Relaxed crystal structures

Ca3UO6 (P21/c), relaxed in r2SCAN:
{"group": "P2_1/c", "cell": {"a": 5.713, "b": 5.953, "c": 10.149, "beta": 125.08}, "sites": [["Ca", "2a", 0, 0, 0], ["Ca", "4e", 0.2579, 0.0541, 0.7409], ["U", "2d", 0.5, 0, 0.5], ["O", "4e", 0.1373, 0.0706, 0.2678], ["O", "4e", 0.2599, 0.6789, 0.0558], ["O", "4e", 0.4054, 0.2147, 0.0831]]}

Eu3GaO6 (Cmc21), relaxed in r2SCAN:
{"group": "Cmc2_1", "cell": {"a": 9.028, "b": 11.371, "c": 5.489}, "sites": [["Eu", "8b", 0.1928, 0.1061, 0], ["Eu", "4a", 0, 0.3946, 0.0399], ["Ga", "4a", 0, 0.192, 0.4621], ["O", "8b", 0.1598, 0.5155, 0.2674], ["O", "8b", 0.1543, 0.2629, 0.2882], ["O", "4a", 0, 0.0419, 0.3265], ["O", "4a", 0, 0.2141, 0.7929]]}

Gd3ScO6 (R-3), relaxed in r2SCAN:
{"group": "R-3", "cell": {"a": 9.583, "c": 11.068}, "sites": [["Gd", "18f", 0.0409, 0.267, 0.2056], ["Sc", "3a", 0, 0, 0], ["Sc", "3b", 0, 0, 0.5], ["O", "18f", 0.0281, 0.2074, 0.404], ["O", "18f", 0.1845, 0.1568, 0.1186]]}
